Relaxed point defects in Cs2HfO3 (Cmcm)

Each is one defect in a periodic cell, named by the atoms that it adds and removes. Nearby atoms may have rearranged, and its site needn't be the most stable one. Unless it was free, the lattice is the bulk crystal's, which may come from another functional.

One O vacancy (Cs16Hf8O23, charge +2), relaxed in r2SCAN:
47
Lattice="0 7.7375 -5.8928 0 7.7375 5.8928 11.3316 0 0" pbc="T T T"
O 5.661 6.423 -4.427
Cs 3.884 8.899 -4.365
Cs 7.426 8.902 -4.37
Hf 11.287 8.524 -4.127
O 1.307 7.677 -2.987
O 9.946 7.909 -2.853
O 0.15 12.813 -1.654
Cs 9.42 2.711 -1.532
Cs 1.829 2.824 -1.458
Hf 5.65 3.22 -1.478
O 11.211 5.201 -1.472
Cs 3.834 6.586 -1.459
O 5.63 9.076 -1.513
Cs 1.916 10.469 -1.482
Hf 5.655 10.983 -1.473
Cs 7.451 6.601 -1.444
Hf 11.292 7.089 -1.417
Cs 9.457 10.568 -1.393
O 4.333 3.83 0.004
O 6.968 3.847 -0.006
O 1.277 7.735 0
O 9.989 7.737 -0.001
O 4.334 11.637 -0.007
O 6.968 11.626 0.003
O 10.939 15.468 0
Cs 9.453 4.906 1.387
Hf 11.292 8.384 1.415
Cs 7.451 8.87 1.441
Hf 5.653 4.487 1.469
Cs 1.912 4.998 1.48
O 5.623 6.395 1.508
Cs 3.833 8.885 1.456
O 11.209 10.271 1.472
Hf 5.648 12.25 1.475
Cs 1.831 12.652 1.451
Cs 9.421 12.754 1.535
O 0.132 2.658 1.647
O 4.341 3.865 2.945
O 6.97 3.869 2.945
O 9.95 7.557 2.85
O 4.323 11.602 2.944
O 6.968 11.606 2.945
O 1.309 7.8 2.987
Hf 11.292 6.945 4.124
Cs 3.889 6.573 4.361
Cs 7.431 6.568 4.37
O 5.673 9.047 4.424

One O vacancy (Cs16Hf8O23, charge +1, atomic moments summing to 0.4 μB), loosely relaxed in r2SCAN:
47
Lattice="0 7.7375 -5.8928 0 7.7375 5.8928 11.3316 0 0" pbc="T T T"
O 5.684 6.408 -4.421
Cs 3.867 8.865 -4.412
Cs 7.487 8.886 -4.415
Hf 11.295 8.397 -4.304
O 1.307 7.642 -3.001
O 9.997 7.849 -2.898
O 0.079 12.926 -1.575
Cs 9.466 2.731 -1.494
Hf 5.671 3.233 -1.477
O 11.251 5.202 -1.468
Cs 3.835 6.596 -1.453
O 5.65 9.075 -1.491
Cs 1.865 10.468 -1.485
Hf 5.667 10.981 -1.472
Cs 1.848 2.805 -1.446
Cs 7.492 6.609 -1.448
Hf 11.32 7.098 -1.447
Cs 9.49 10.524 -1.421
O 4.349 3.848 0
O 6.984 3.86 -0.003
O 1.306 7.735 -0.001
O 10.012 7.736 -0.002
O 4.349 11.62 -0.002
O 6.984 11.613 0
O 10.24 15.469 -0.002
Cs 9.487 4.95 1.416
Hf 11.32 8.373 1.444
Cs 3.834 8.874 1.45
Cs 7.493 8.86 1.444
Cs 1.848 12.67 1.442
Hf 5.665 4.49 1.469
Cs 1.862 5 1.484
O 5.645 6.397 1.485
O 11.25 10.27 1.467
Hf 5.669 12.237 1.474
Cs 9.465 12.737 1.497
O 0.064 2.545 1.569
O 4.346 3.867 2.945
O 6.981 3.868 2.945
O 9.999 7.619 2.895
O 4.345 11.603 2.945
O 6.99 11.605 2.945
O 1.308 7.834 2.999
Hf 11.299 7.073 4.301
Cs 3.87 6.605 4.407
Cs 7.491 6.585 4.416
O 5.69 9.062 4.418

One Cs vacancy (Cs15Hf8O24, charge -1), loosely relaxed in r2SCAN:
47
Lattice="0 7.7375 -5.8928 0 7.7375 5.8928 11.3316 0 0" pbc="T T T"
O 5.777 6.392 -4.426
Hf 0.02 8.324 -4.422
Cs 3.894 8.673 -4.434
Cs 7.554 8.854 -4.429
O 1.325 7.687 -2.959
O 4.415 11.513 -2.959
O 4.37 3.887 -2.941
O 10.006 7.783 -2.938
O 7.038 11.546 -2.938
Cs 1.797 10.739 -1.908
Cs 9.51 2.747 -1.527
Hf 5.697 3.202 -1.493
O 11.252 5.254 -1.496
Hf 11.314 7.16 -1.462
Hf 5.701 10.941 -1.466
O 11.263 12.996 -1.463
Cs 7.491 6.566 -1.417
O 5.709 9.035 -1.408
Cs 9.512 10.491 -1.405
Cs 3.734 6.535 -1.224
Cs 1.792 3 -1.037
O 10.011 0.042 -0.014
O 4.413 3.771 0.001
O 7.034 3.796 -0.019
O 9.974 7.732 0.008
O 1.275 7.908 -0.034
O 4.376 11.625 -0.016
O 7.011 11.592 0.007
O 1.327 15.431 0.006
O 0.074 2.483 1.478
Hf 5.711 4.415 1.465
Cs 9.823 4.956 1.459
O 5.689 6.322 1.461
Hf 11.287 8.418 1.47
Cs 7.443 8.82 1.453
Cs 3.706 8.998 1.456
O 11.112 10.319 1.472
Hf 5.692 12.227 1.47
Cs 1.796 12.618 1.461
Cs 9.465 12.796 1.46
O 9.974 7.73 2.931
O 7.014 11.588 2.931
O 1.279 7.913 2.972
Cs 3.727 6.533 4.18
O 5.702 9.031 4.329
Cs 7.497 6.571 4.384
Hf 11.32 7.164 4.401

One Hf vacancy (Cs16Hf7O24, charge -4), relaxed in r2SCAN:
47
Lattice="0 7.7375 -5.8928 0 7.7375 5.8928 11.3316 0 0" pbc="T T T"
O 5.749 6.405 -4.43
Cs 7.769 8.732 -4.411
Cs 2.663 8.81 -4.409
O 7.02 11.407 -2.957
O 7.006 3.89 -2.948
O 4.401 11.542 -2.931
O 9.942 7.808 -2.703
O 1.583 6.942 -2.59
Cs 1.629 10.857 -1.697
Cs 9.406 2.644 -1.605
Cs 4.085 6.688 -1.592
O 10.834 12.927 -1.59
Hf 5.688 3.175 -1.525
Hf 11.282 7.087 -1.485
Hf 5.69 10.927 -1.448
Cs 1.623 3.098 -1.251
O 10.833 5.198 -1.319
Cs 7.746 6.443 -1.317
Cs 9.417 10.386 -1.332
O 5.749 9.042 -1.221
O 1.566 14.698 -0.323
O 7.016 3.654 -0.012
O 4.4 3.786 -0.039
O 1.205 8.068 -0.007
O 4.39 11.616 0.005
O 7.006 11.634 -0.021
O 9.921 7.733 0.097
Cs 2.224 5.506 1.44
O 5.774 6.223 1.442
Cs 3.648 9.001 1.447
O 0.89 3.266 1.474
Hf 5.722 4.317 1.458
Cs 9.843 4.778 1.483
Hf 11.178 8.512 1.479
Cs 7.433 8.799 1.463
O 10.917 10.427 1.494
Hf 5.721 12.248 1.462
Cs 1.815 12.617 1.482
Cs 9.607 13.117 1.474
O 9.921 7.723 2.856
O 1.21 8.03 2.948
O 4.389 11.604 2.915
O 5.741 9.027 4.133
Cs 7.722 6.466 4.266
Hf 11.276 7.081 4.442
Cs 4.045 6.695 4.509
O 9.925 7.803 5.648

One Hf vacancy (Cs16Hf7O24, charge -3, atomic moments summing to 0.8 μB), loosely relaxed in r2SCAN:
47
Lattice="0 7.7375 -5.8928 0 7.7375 5.8928 11.3316 0 0" pbc="T T T"
O 5.616 6.402 -4.425
Cs 3.151 8.796 -4.42
Cs 7.75 8.753 -4.42
O 6.981 11.503 -2.954
O 6.972 3.92 -2.943
O 4.348 11.504 -2.934
O 9.886 7.724 -2.684
O 1.59 7.229 -2.648
O 11.071 12.913 -1.684
Cs 9.443 2.694 -1.568
Hf 5.678 3.2 -1.504
Cs 3.992 6.632 -1.491
Hf 11.321 7.099 -1.496
Cs 1.737 10.581 -1.519
Cs 1.734 2.842 -1.432
Cs 7.664 6.535 -1.379
Cs 9.441 10.434 -1.376
Hf 5.676 10.936 -1.449
O 11.077 5.178 -1.266
O 5.766 9.045 -1.28
O 1.589 14.966 -0.307
O 4.349 3.766 -0.02
O 6.982 3.767 0.001
O 1.257 7.955 0.034
O 4.352 11.566 0.005
O 6.97 11.655 -0.009
O 9.951 7.761 0.083
O 0.711 2.981 1.472
Hf 5.652 4.364 1.47
Cs 9.641 4.999 1.469
Cs 1.969 5.315 1.46
O 5.595 6.272 1.467
Hf 11.228 8.507 1.47
Cs 7.451 8.844 1.47
Cs 3.715 8.92 1.464
O 11.065 10.433 1.468
Hf 5.659 12.242 1.469
Cs 1.811 12.81 1.472
Cs 9.589 13.079 1.471
O 9.949 7.76 2.856
O 1.26 7.95 2.902
O 4.352 11.564 2.933
O 5.769 9.046 4.223
Cs 7.658 6.539 4.322
Cs 3.992 6.634 4.427
Hf 11.321 7.097 4.434
O 9.888 7.724 5.621

One interstitial O atom (Cs16Hf8O25, charge -2), relaxed in r2SCAN:
49
Lattice="0 7.7375 -5.8928 0 7.7375 5.8928 11.3316 0 0" pbc="T T T"
O 5.698 6.327 -4.424
Hf 11.203 8.371 -4.36
Cs 3.722 8.799 -4.394
Cs 7.493 8.8 -4.307
O 10.016 7.429 -3.014
O 1.219 8.202 -2.89
O 4.296 11.5 -2.91
O 6.921 11.582 -2.926
O 1.301 5.476 -1.98
Cs 1.806 2.766 -1.628
Cs 9.508 10.438 -1.557
O 11.321 12.936 -1.472
Hf 5.632 3.145 -1.447
Cs 3.801 6.528 -1.438
Cs 7.605 6.484 -1.434
Hf 0.018 6.85 -1.449
O 5.718 9.032 -1.439
Hf 5.666 10.926 -1.444
Cs 9.417 2.718 -1.255
Cs 1.796 10.459 -1.334
O 10.148 5.402 -0.903
O 1.232 0.1 0.026
O 4.289 3.746 0.021
O 10.068 8.148 -0.012
O 4.385 11.545 0.036
O 7.01 11.54 0.025
O 9.932 15.331 0.006
O 6.899 3.776 0.052
O 1.308 7.498 0.119
Cs 1.643 4.848 1.409
Cs 3.776 8.813 1.448
Cs 1.998 12.882 1.352
O 10.764 2.503 1.491
Hf 5.575 4.414 1.5
O 5.55 6.321 1.528
Hf 0.07 8.385 1.461
Cs 7.54 8.799 1.476
O 0.436 10.271 1.5
Hf 5.708 12.158 1.504
Cs 9.306 5.131 1.643
Cs 9.65 12.552 1.569
O 4.375 11.511 2.946
O 1.352 7.627 2.988
O 10.047 7.835 2.967
O 6.987 11.495 2.987
Cs 3.79 6.566 4.334
Hf 11.309 7.112 4.439
O 5.633 8.974 4.442
Cs 7.503 6.576 4.554

One interstitial O atom (Cs16Hf8O25, charge -1, atomic moments summing to 0.9 μB), relaxed in r2SCAN:
49
Lattice="0 7.7375 -5.8928 0 7.7375 5.8928 11.3316 0 0" pbc="T T T"
O 1.265 7.763 -5.87
O 5.681 6.339 -4.412
Hf 11.255 8.376 -4.387
Cs 3.771 8.8 -4.418
Cs 7.484 8.808 -4.314
O 9.991 7.644 -2.953
O 1.262 7.992 -2.899
O 4.308 11.514 -2.921
O 6.938 11.573 -2.924
O 1.072 5.374 -1.797
Cs 1.867 2.64 -1.576
Hf 5.645 3.168 -1.451
Cs 3.774 6.527 -1.47
Cs 9.48 10.467 -1.475
Cs 7.56 6.512 -1.417
Hf 11.327 7.052 -1.443
O 5.688 9.022 -1.442
Cs 1.812 10.482 -1.422
Hf 5.657 10.922 -1.449
O 11.303 12.908 -1.44
Cs 9.421 2.642 -1.312
O 10.298 5.351 -1.062
O 4.309 3.779 0.014
O 6.928 3.796 0.043
O 10.04 7.982 0.004
O 6.991 11.542 0.022
O 4.363 11.554 0.024
O 9.964 15.375 0.029
O 1.315 7.679 0.062
Cs 1.705 4.897 1.354
Cs 3.805 8.808 1.425
Cs 1.934 12.8 1.405
O 11.049 2.537 1.458
Hf 5.6 4.427 1.496
O 5.585 6.334 1.507
Hf 0.035 8.381 1.498
Cs 7.516 8.807 1.504
Hf 5.687 12.169 1.497
Cs 9.359 5.061 1.599
O 0.222 10.281 1.558
Cs 9.58 12.63 1.616
O 1.322 7.637 2.973
O 10.02 7.763 2.976
O 4.361 11.532 2.95
O 6.982 11.524 2.978
Cs 3.793 6.551 4.35
Hf 11.307 7.078 4.447
O 5.646 8.998 4.442
Cs 7.493 6.564 4.538

One interstitial Cs atom (Cs17Hf8O24, charge +1), relaxed in r2SCAN:
49
Lattice="0 7.7375 -5.8928 0 7.7375 5.8928 11.3316 0 0" pbc="T T T"
O 5.697 6.393 -4.414
Hf 0.244 8.364 -4.381
Cs 3.902 8.858 -4.406
Cs 7.63 9.049 -4.203
O 6.918 3.908 -2.962
O 1.533 7.685 -2.951
O 6.911 11.559 -2.967
O 10.213 7.749 -2.95
O 0.412 5.181 -1.714
Cs 7.624 6.434 -1.673
Cs 1.958 2.653 -1.517
Hf 5.612 3.242 -1.481
Cs 3.912 6.607 -1.497
Hf 0.205 7.067 -1.523
O 5.71 9.097 -1.475
Cs 1.893 10.469 -1.487
Cs 9.633 10.6 -1.524
Hf 5.616 11.005 -1.489
O 11.149 13.032 -1.301
O 10.185 0.381 -0.034
O 4.303 3.843 -0.017
O 6.946 3.864 -0.014
O 10.157 7.344 0.029
O 1.429 7.792 -0.04
O 4.312 11.609 -0.008
O 6.939 11.628 -0.015
O 1.451 15.37 0.023
Cs 10.301 3.886 0.111
Cs 7.339 8.883 0.908
O 11.132 10.156 1.282
Hf 5.592 4.471 1.444
O 5.632 6.378 1.412
Hf 0.047 8.274 1.419
Cs 2.004 5.094 1.528
Cs 3.797 8.85 1.464
Hf 5.614 12.224 1.47
Cs 9.639 12.634 1.518
Cs 1.888 12.697 1.471
O 0.557 2.495 1.701
Cs 8.576 5.836 1.998
O 4.3 3.895 2.941
O 1.373 7.73 2.938
O 10.113 7.732 2.946
O 4.306 11.566 2.93
Cs 8.751 9.779 3.865
Cs 3.83 6.628 4.417
O 5.697 9.075 4.423
Hf 0.06 7.177 4.458
Cs 7.381 6.675 5.024

One interstitial Hf atom (Cs16Hf9O24, charge +4), loosely relaxed in r2SCAN:
49
Lattice="0 7.7375 -5.8928 0 7.7375 5.8928 11.3316 0 0" pbc="T T T"
Hf 0.023 8.945 -4.797
O 5.565 6.54 -4.35
Cs 3.909 8.973 -4.352
Cs 7.402 8.901 -4.209
O 1.331 8.412 -3.153
O 10.084 8.396 -3.144
O 4.322 4.066 -2.756
O 6.95 4.093 -2.75
O 4.378 11.509 -2.73
O 6.952 11.507 -2.717
O 11.317 5.615 -2.314
Hf 0.058 7.673 -1.93
Cs 2.204 2.608 -1.778
Cs 9.102 2.71 -1.651
Cs 3.974 6.662 -1.378
Hf 5.64 3.363 -1.322
Cs 7.493 6.582 -1.174
Hf 5.659 10.976 -1.208
O 11.284 13.135 -1.222
O 5.742 9.077 -1
Cs 9.261 10.611 -0.861
Cs 1.94 10.73 -0.939
Hf 0.093 4.99 -0.487
O 11.302 8.805 -0.239
O 1.297 0.333 -0.123
O 10.041 0.376 -0.114
O 1.312 6.401 -0.005
O 6.987 3.848 0.194
O 4.335 3.916 0.189
O 10.113 6.215 0.171
O 4.322 11.654 0.217
O 6.955 11.752 0.2
O 0.066 3.132 0.412
Hf 11.321 7.549 1.273
Cs 3.945 8.747 1.503
Cs 2.084 13.278 1.484
Cs 9.251 13.271 1.491
Hf 5.629 12.375 1.646
Hf 5.685 4.452 1.681
Cs 7.316 8.84 1.652
O 5.708 6.358 1.764
Cs 2.155 4.694 2.103
Cs 9.285 4.585 2.227
O 1.301 7.601 2.759
O 10.015 7.656 2.762
Hf 11.313 7.252 4.373
O 5.616 9.198 4.379
Cs 3.951 6.726 4.52
Cs 7.398 6.728 4.531

One interstitial Hf atom (Cs16Hf9O24, charge +3, atomic moments summing to 0.6 μB), relaxed in r2SCAN:
49
Lattice="0 7.7375 -5.8928 0 7.7375 5.8928 11.3316 0 0" pbc="T T T"
Hf 0.003 8.929 -4.691
O 5.605 6.497 -4.322
Cs 3.882 8.93 -4.304
Cs 7.431 8.898 -4.257
O 1.296 8.354 -3.096
O 10.056 8.353 -3.092
O 4.345 3.978 -2.782
O 6.971 4.005 -2.784
O 4.392 11.48 -2.751
O 6.963 11.48 -2.743
O 0.003 5.512 -2.187
Hf 0.018 7.611 -1.798
Cs 2.109 2.677 -1.72
Cs 9.214 2.697 -1.696
Cs 3.929 6.609 -1.376
Hf 5.666 3.292 -1.347
Cs 7.431 6.586 -1.308
Hf 5.669 10.951 -1.229
Cs 1.929 10.752 -1.056
O 11.297 13.143 -1.108
O 5.702 9.052 -1.033
Cs 9.361 10.695 -1.006
Hf 0.015 5.082 -0.271
O 0.011 8.876 -0.213
O 1.291 0.348 -0.064
O 10.036 0.368 -0.065
O 10.023 6.528 -0.099
O 1.327 6.551 -0.133
O 4.358 3.849 0.163
O 6.999 3.825 0.165
O 4.338 11.646 0.189
O 6.975 11.709 0.179
O 0.018 3.144 0.574
Hf 0.002 7.583 1.334
Cs 3.916 8.797 1.508
Cs 2.008 13.235 1.518
Cs 9.329 13.235 1.524
Cs 7.386 8.804 1.561
Hf 5.649 12.326 1.63
Hf 5.688 4.413 1.656
O 5.692 6.318 1.733
Cs 2.249 4.807 1.986
Cs 9.151 4.77 2.043
O 1.319 7.642 2.836
O 10.011 7.655 2.831
Hf 11.323 7.256 4.43
O 5.664 9.126 4.395
Cs 3.931 6.724 4.547
Cs 7.415 6.721 4.555

O in place of one Cs atom (Cs15Hf8O25, charge -1), loosely relaxed in r2SCAN:
48
Lattice="0 7.7375 -5.8928 0 7.7375 5.8928 11.3316 0 0" pbc="T T T"
O 10.054 7.717 -5.848
Cs 3.92 8.642 -4.476
O 5.788 6.355 -4.354
Hf 0.081 8.235 -4.381
Cs 7.59 8.798 -4.355
O 1.351 7.507 -2.916
O 10.037 7.767 -2.892
O 4.465 11.452 -2.948
O 7.079 11.505 -2.917
Cs 1.849 10.794 -2.033
O 11.062 5.172 -1.57
Cs 9.474 2.639 -1.478
Hf 5.674 3.131 -1.476
Hf 11.298 7.051 -1.454
O 5.786 8.997 -1.354
Hf 5.748 10.903 -1.442
O 11.317 12.934 -1.429
Cs 3.856 6.508 -1.323
Cs 7.546 6.47 -1.336
Cs 9.579 10.438 -1.297
Cs 1.765 2.992 -1.04
O 1.251 8.611 -0.15
O 4.415 3.741 0.016
O 7.031 3.694 -0.004
O 4.401 11.596 -0.012
O 7.03 11.568 0.039
O 10.024 7.622 0.063
O 1.377 15.312 0.06
O 1.387 7.138 0.223
Cs 1.759 12.471 1.427
O 0.202 2.39 1.481
Hf 5.744 4.359 1.477
Cs 9.861 4.841 1.495
O 5.747 6.266 1.462
Cs 7.465 8.792 1.471
Cs 3.756 8.912 1.459
Hf 5.693 12.191 1.493
Cs 9.419 12.771 1.532
Hf 11.229 8.366 1.569
O 10.834 10.227 1.649
O 9.967 7.599 2.991
O 6.993 11.517 2.956
O 4.359 11.573 2.961
O 1.256 7.967 3.055
Cs 3.73 6.478 4.171
O 5.628 8.961 4.342
Cs 7.498 6.529 4.417
Hf 0.013 7.102 4.464

O in place of one Cs atom (Cs15Hf8O25, charge -3), loosely relaxed in r2SCAN:
48
Lattice="0 7.7375 -5.8928 0 7.7375 5.8928 11.3316 0 0" pbc="T T T"
Cs 3.92 8.486 -4.469
O 5.997 6.42 -4.438
Hf 0.125 8.262 -4.407
Cs 7.71 8.849 -4.411
O 1.38 7.567 -2.98
O 4.493 11.349 -2.982
O 4.421 3.964 -2.937
O 10.045 7.784 -2.932
O 7.092 11.444 -2.903
Cs 1.865 10.681 -1.997
Cs 9.634 2.71 -1.669
O 0.047 5.226 -1.653
Hf 5.726 3.174 -1.52
Hf 11.283 7.151 -1.451
Cs 7.395 6.537 -1.367
Hf 5.738 10.891 -1.427
Cs 9.657 10.453 -1.277
O 0.087 12.978 -1.295
O 5.706 9 -1.231
Cs 1.846 2.996 -0.923
Cs 3.28 6.377 -0.715
O 0.991 8.556 -0.345
O 10.045 0.048 0.008
O 4.484 3.663 0.025
O 7.084 3.698 -0.036
O 9.903 7.449 0.012
O 7.049 11.575 0.024
O 4.428 11.68 -0.017
O 1.378 15.326 0.047
O 1.166 6.517 1.432
O 0.263 2.407 1.488
Hf 5.796 4.294 1.477
Cs 10.072 4.859 1.477
O 5.7 6.196 1.486
Hf 11.302 8.217 1.474
Cs 7.61 8.838 1.479
Cs 3.628 9.156 1.505
O 10.58 10.119 1.475
Hf 5.762 12.271 1.468
Cs 1.739 12.558 1.467
Cs 9.443 12.819 1.481
O 9.912 7.45 2.947
O 7.045 11.585 2.923
O 1.012 8.533 3.286
Cs 3.212 6.311 3.589
O 5.666 9.021 4.192
Cs 7.365 6.552 4.32
Hf 11.285 7.164 4.417

O in place of one Cs atom (Cs15Hf8O25, charge -2, atomic moments summing to 0.8 μB), relaxed in r2SCAN:
48
Lattice="0 7.7375 -5.8928 0 7.7375 5.8928 11.3316 0 0" pbc="T T T"
O 10.089 7.711 -5.843
Cs 3.909 8.604 -4.509
O 5.882 6.382 -4.407
Hf 0.101 8.225 -4.343
Cs 7.65 8.814 -4.308
O 4.483 11.414 -2.957
O 4.348 3.913 -2.935
O 1.327 7.391 -2.905
O 10.052 7.873 -2.861
O 7.085 11.502 -2.905
Cs 1.89 10.728 -2.044
O 10.805 5.194 -1.61
Cs 9.432 2.602 -1.535
Hf 5.638 3.15 -1.483
Hf 11.286 7.047 -1.351
Hf 5.758 10.895 -1.434
O 0.147 12.956 -1.41
Cs 7.562 6.463 -1.345
O 5.77 8.994 -1.315
Cs 9.635 10.462 -1.276
Cs 3.713 6.549 -1.175
Cs 1.702 3.163 -0.96
O 1.139 8.677 -0.193
O 7.01 3.664 -0.005
O 4.405 3.776 0.02
O 9.895 7.707 0.043
O 4.412 11.638 -0.023
O 7.034 11.562 0.048
O 1.408 15.326 0.075
O 1.053 6.565 0.394
Cs 1.725 12.463 1.385
O 0.259 2.38 1.496
Hf 5.751 4.35 1.485
Cs 9.965 4.867 1.474
O 5.74 6.257 1.502
Hf 11.254 8.36 1.491
Cs 7.49 8.802 1.474
Cs 3.666 9.007 1.487
Hf 5.704 12.225 1.487
Cs 9.407 12.811 1.601
O 10.752 10.214 1.653
O 10.005 7.51 2.97
O 6.97 11.512 2.954
O 1.258 8.093 3.078
Cs 3.674 6.458 4.071
O 5.554 8.983 4.323
Cs 7.514 6.534 4.394
Hf 0.058 7.125 4.448

O in place of one Hf atom (Cs16Hf7O25, charge -2, atomic moments summing to 1.7 μB), loosely relaxed in r2SCAN:
48
Lattice="0 7.7375 -5.8928 0 7.7375 5.8928 11.3316 0 0" pbc="T T T"
O 0.027 9.092 -4.596
O 5.655 6.405 -4.435
Cs 3.538 8.744 -4.411
Cs 7.792 8.737 -4.408
O 4.348 3.881 -2.94
O 6.981 3.886 -2.941
O 4.344 11.498 -2.942
O 6.989 11.493 -2.941
O 1.517 7.516 -2.67
O 9.805 7.506 -2.667
O 0.004 12.916 -1.783
Cs 1.831 2.724 -1.491
Cs 9.502 2.721 -1.49
Hf 5.666 3.213 -1.491
Hf 11.327 7.099 -1.478
Cs 1.822 10.453 -1.459
Cs 9.51 10.45 -1.46
Cs 3.831 6.596 -1.414
Cs 7.492 6.595 -1.41
Hf 5.665 10.943 -1.441
O 5.663 9.046 -1.3
O 0.003 5.162 -1.157
O 4.346 3.773 0.007
O 6.99 3.769 0.008
O 4.346 11.612 0.004
O 6.981 11.615 0.005
O 1.322 7.875 0.058
O 10.005 7.873 0.06
O 0.023 2.642 1.456
Hf 5.668 4.376 1.482
Cs 1.852 5.194 1.466
Cs 9.489 5.189 1.464
O 5.67 6.281 1.504
Hf -0.001 8.529 1.457
Cs 3.81 8.884 1.479
Cs 7.521 8.886 1.481
O 11.328 10.465 1.451
Hf 5.662 12.239 1.475
Cs 1.782 12.97 1.461
Cs 9.542 12.967 1.462
O 1.321 7.865 2.875
O 10.01 7.864 2.876
O 5.669 9.052 4.268
Cs 3.837 6.597 4.367
Cs 7.496 6.596 4.364
Hf -0.001 7.113 4.389
O 1.506 7.564 5.604
O 9.829 7.56 5.607

O in place of one Hf atom (Cs16Hf7O25, charge -4), loosely relaxed in r2SCAN:
48
Lattice="0 7.7375 -5.8928 0 7.7375 5.8928 11.3316 0 0" pbc="T T T"
Cs 8.49 8.849 -4.591
Cs 2.547 8.898 -4.585
O 5.741 6.41 -4.412
O 4.372 3.921 -2.917
O 6.985 3.911 -2.905
O 6.983 11.449 -2.899
O 4.349 11.461 -2.887
O 1.553 7.575 -2.524
O 9.849 7.912 -2.502
Cs 1.735 2.848 -1.559
Cs 9.567 2.837 -1.523
Hf 5.67 3.208 -1.479
Cs 3.907 6.701 -1.468
O 11.165 5.334 -1.387
Cs 7.548 6.711 -1.413
Hf 11.317 7.258 -1.379
Hf 5.675 10.897 -1.394
Cs 1.816 10.724 -1.325
Cs 9.52 10.687 -1.289
O 5.683 9.016 -1.117
O 1.564 14.396 -0.298
O 9.822 14.456 -0.249
O 6.982 3.742 0.023
O 4.348 3.751 0.013
O 4.373 11.609 0.041
O 6.989 11.59 0.038
O 9.986 7.826 0.242
O 1.296 7.943 0.186
O 11.233 1.579 0.304
O 0.229 2.947 0.83
Cs 9.506 5.083 1.389
Cs 1.876 5.166 1.382
Hf 5.658 4.306 1.505
O 5.661 6.217 1.496
Cs 3.789 8.875 1.531
Hf 5.693 12.261 1.505
Hf 11.3 8.526 1.628
Cs 7.528 8.882 1.559
O 11.253 10.465 1.566
Cs 1.804 12.882 1.801
Cs 9.524 12.938 1.842
O 1.327 7.924 3.026
O 9.985 7.901 3.053
O 11.321 5.079 3.598
O 5.688 9.065 4.134
Cs 7.494 6.549 4.371
Cs 3.931 6.613 4.429
Hf 0.011 6.85 4.417

O in place of one Hf atom (Cs16Hf7O25, charge +1, atomic moments summing to 0.9 μB), loosely relaxed in r2SCAN:
48
Lattice="0 7.7375 -5.8928 0 7.7375 5.8928 11.3316 0 0" pbc="T T T"
O 0.434 8.616 -4.914
Cs 3.938 8.772 -4.436
O 5.919 6.445 -4.321
Cs 7.779 8.843 -4.306
O 4.381 3.943 -2.96
O 6.967 11.501 -2.938
O 4.321 11.6 -2.94
O 1.414 7.146 -2.832
O 9.864 8.059 -1.735
O 0.267 13.004 -1.687
Cs 9.417 2.642 -1.571
Cs 1.886 2.972 -1.633
Cs 1.92 10.272 -1.606
Hf 5.639 3.199 -1.489
Cs 3.869 6.555 -1.438
Cs 7.344 6.551 -1.36
Hf 0.207 6.909 -1.387
Hf 5.635 10.997 -1.437
O 5.479 9.098 -1.328
Cs 9.506 10.881 -1.214
O 11.136 5.056 -1.122
O 9.83 7.867 -0.221
O 1.177 0.356 -0.126
O 6.975 3.703 0.022
O 4.337 3.837 -0.009
O 6.991 11.568 0.028
O 4.37 11.789 -0.009
O 1.291 7.67 0.119
Cs 1.808 12.765 1.216
O 0.793 2.126 1.255
Cs 9.377 4.949 1.388
O 5.704 6.313 1.436
Cs 7.443 8.898 1.438
O 11.198 10.372 1.383
Hf 5.657 4.403 1.472
Cs 1.892 4.983 1.52
Hf 0.015 8.482 1.47
Cs 3.877 8.953 1.46
Hf 5.73 12.283 1.494
Cs 9.472 13.031 1.668
O 9.971 7.555 2.618
O 1.195 8.11 3.024
O 7.005 11.554 2.968
Cs 3.697 6.616 4.299
Hf 11.13 7.118 4.282
O 5.495 9.04 4.297
Cs 7.27 6.623 4.381
O 9.728 7.429 5.562

O in place of one Hf atom (Cs16Hf7O25, charge -1, atomic moments summing to 2.6 μB), loosely relaxed in r2SCAN:
48
Lattice="0 7.7375 -5.8928 0 7.7375 5.8928 11.3316 0 0" pbc="T T T"
O 0 9.104 -4.476
O 5.657 6.417 -4.43
Cs 3.621 8.776 -4.419
Cs 7.706 8.773 -4.421
O 4.35 3.888 -2.947
O 6.981 3.895 -2.947
O 4.346 11.523 -2.948
O 6.988 11.522 -2.948
O 1.463 7.597 -2.716
O 9.869 7.595 -2.716
O 0.001 12.904 -1.732
Cs 1.85 2.727 -1.5
Cs 9.483 2.725 -1.498
Hf 5.668 3.218 -1.496
Cs 1.836 10.467 -1.451
Cs 9.496 10.465 -1.454
Hf 5.667 10.951 -1.451
Cs 3.845 6.597 -1.439
Cs 7.49 6.597 -1.434
Hf 0.001 7.083 -1.443
O 5.67 9.05 -1.336
O 0.003 5.156 -1.227
O 4.347 3.789 -0.002
O 6.989 3.789 -0.001
O 1.322 7.801 0.043
O 10.01 7.8 0.043
O 4.348 11.618 -0.002
O 6.982 11.623 -0.002
O 11.329 10.404 1.443
O -0.001 2.66 1.539
Hf 5.667 4.4 1.472
Cs 1.887 5.148 1.479
Cs 9.446 5.148 1.478
O 5.668 6.308 1.47
Hf 0 8.48 1.464
Cs 3.827 8.893 1.472
Cs 7.508 8.898 1.473
Hf 5.663 12.25 1.469
Cs 1.803 12.92 1.471
Cs 9.526 12.92 1.467
O 1.321 7.822 2.884
O 10.01 7.821 2.884
O 5.672 9.054 4.285
Cs 3.845 6.596 4.373
Cs 7.491 6.597 4.37
Hf 0 7.091 4.383
O 1.475 7.582 5.643
O 9.859 7.584 5.643
